Relaxed structures: Fm-3m Cs2TeBr6(100) on I4/mmm SrO2(001)

1 cell of Cs2TeBr6(100) on 5 of SrO2(001), with [01-1] along [120]; the film is strained by +2.7% and +2.7% in the plane and −2.6% along its normal. The learned potential PET-MAD placed the film on the substrate, for up to three pairs of terminations. DFT then relaxed up to 6 Å on each side of the interface, with the rest of the substrate held and the rest of the film rigid, and the same atoms of each slab alone.

The interface (24 Br, 8 Cs, 60 O, 30 Sr and 4 Te atoms), relaxed in r2SCAN+rVV10:
126
Lattice="3.5317 7.0633 0 -7.0633 3.5317 0 0 0 56" pbc="T T F"
O -3.536 3.525 6.925
O -0.004 3.525 6.925
O -3.536 7.056 6.925
O -0.004 7.056 6.925
O 3.528 7.056 6.925
Sr -1.77 1.759 7.723
Sr -5.301 5.291 7.723
Sr -1.77 5.291 7.723
Sr 1.762 5.291 7.723
Sr -1.77 8.822 7.723
O -3.535 3.525 8.433
O -0.003 3.525 8.433
O -3.535 7.057 8.433
O -0.003 7.057 8.433
O 3.528 7.057 8.433
O -1.775 1.771 10.277
O -5.307 5.303 10.277
O -1.775 5.303 10.277
O 1.756 5.303 10.277
O -1.775 8.835 10.277
Sr -3.536 3.532 11.028
Sr -0.005 3.532 11.028
Sr -3.536 7.064 11.028
Sr -0.005 7.064 11.028
Sr 3.527 7.064 11.028
O -1.766 1.766 11.768
O -5.298 5.298 11.768
O -1.766 5.298 11.768
O 1.766 5.298 11.768
O -1.766 8.829 11.768
O 0 0 13.59
O -3.532 3.532 13.59
O 0 3.532 13.59
O -3.532 7.063 13.59
O 0 7.063 13.59
Sr -1.766 1.766 14.339
Sr -5.298 5.298 14.339
Sr -1.766 5.298 14.339
Sr 1.766 5.298 14.339
Sr -1.766 8.829 14.339
O 0 0 15.088
O -3.532 3.532 15.088
O 0 3.532 15.088
O -3.532 7.063 15.088
O 0 7.063 15.088
O -1.766 1.766 16.91
O -5.298 5.298 16.91
O -1.766 5.298 16.91
O 1.766 5.298 16.91
O -1.766 8.829 16.91
Sr 0 0 17.66
Sr -3.532 3.532 17.66
Sr 0 3.532 17.66
Sr -3.532 7.063 17.66
Sr 0 7.063 17.66
O -1.766 1.766 18.409
O -5.298 5.298 18.409
O -1.766 5.298 18.409
O 1.766 5.298 18.409
O -1.766 8.829 18.409
O 0 0 20.231
O -3.532 3.532 20.231
O 0 3.532 20.231
O -3.532 7.063 20.231
O 0 7.063 20.231
Sr -1.768 1.759 20.982
Sr -5.297 5.293 20.973
Sr -1.762 5.302 20.972
Sr 1.77 5.305 20.981
Sr -1.762 8.827 20.987
O -7.056 3.533 21.718
O -3.514 3.548 21.716
O 0.005 3.544 21.713
O -3.533 7.048 21.717
O -0.008 7.048 21.722
O -1.751 1.775 23.514
O -1.783 8.835 23.519
O -5.29 5.292 23.552
O -1.761 5.311 23.632
O 1.769 5.313 23.557
Sr -3.546 3.513 24.244
Sr 0.02 3.526 24.192
Sr -3.535 7.077 24.245
Sr -0.002 0.005 24.283
Sr 0.015 7.086 24.338
O -1.738 1.802 25.014
O -1.777 8.824 25.02
O -5.279 5.303 25.055
O -1.762 5.267 25.134
O 1.753 5.288 25.06
Br 0.176 8.258 27.577
Cs -1.594 4.761 28.051
Te 0.173 8.257 30.336
Br -0.777 2.07 30.373
Br -4.217 3.783 30.365
Br 1.031 5.671 30.386
Br -2.415 7.395 30.384
Br -5.125 6.5 32.943
Cs -1.595 4.733 33.02
Br 0.173 8.265 33.027
Cs -3.355 10.035 32.955
Br -0.647 2.097 35.643
Br -4.255 3.917 35.645
Br 1.067 5.552 35.646
Te -5.126 6.5 35.646
Br -2.543 7.375 35.647
Br 0.172 8.267 38.237
Cs -1.595 4.736 38.293
Cs -3.362 10.036 38.294
Br -5.127 6.501 38.353
Br -0.777 2.078 40.945
Br -4.23 3.786 40.944
Br 1.042 5.683 40.943
Br -2.412 7.394 40.941
Te 0.172 8.266 40.944
Cs -1.59 4.736 43.638
Br -5.117 6.498 43.609
Cs -3.357 10.028 43.56
Br 0.168 8.264 43.654
Br -0.638 2.087 46.245
Br -4.275 3.912 46.256
Br 1.088 5.55 46.254
Te -5.124 6.498 46.311
Br -2.55 7.371 46.263
Cs -3.359 10.035 48.566
Br -5.136 6.499 49.052

The strained slab of Fm-3m Cs2TeBr6(100) alone (24 Br, 8 Cs and 4 Te atoms), relaxed in r2SCAN+rVV10:
36
Lattice="3.5317 7.0633 0 -7.0633 3.5317 0 0 0 34.56" pbc="T T F"
Br 0.167 8.274 6.522
Cs -1.593 4.742 7.006
Br -0.785 2.083 9.316
Br -4.211 3.794 9.319
Br 1.021 5.684 9.318
Br -2.409 7.392 9.324
Te 0.17 8.271 9.263
Br -5.128 6.507 11.921
Cs -3.361 10.039 11.936
Cs -1.592 4.742 12.011
Br 0.175 8.272 11.964
Br -0.649 2.104 14.628
Br -4.257 3.925 14.631
Br 1.065 5.56 14.631
Te -5.128 6.508 14.631
Br -2.545 7.383 14.633
Br 0.17 8.275 17.223
Cs -1.597 4.744 17.279
Br -5.129 6.508 17.339
Cs -3.364 10.044 17.279
Br -0.779 2.085 19.93
Br -4.232 3.794 19.929
Br 1.04 5.691 19.929
Br -2.414 7.402 19.926
Te 0.169 8.274 19.929
Cs -3.359 10.036 22.545
Cs -1.592 4.744 22.623
Br -5.119 6.506 22.595
Br 0.165 8.271 22.639
Br -0.64 2.095 25.23
Br -4.277 3.919 25.242
Br 1.085 5.558 25.24
Br -2.552 7.379 25.248
Te -5.126 6.506 25.297
Cs -3.361 10.043 27.552
Br -5.138 6.507 28.038
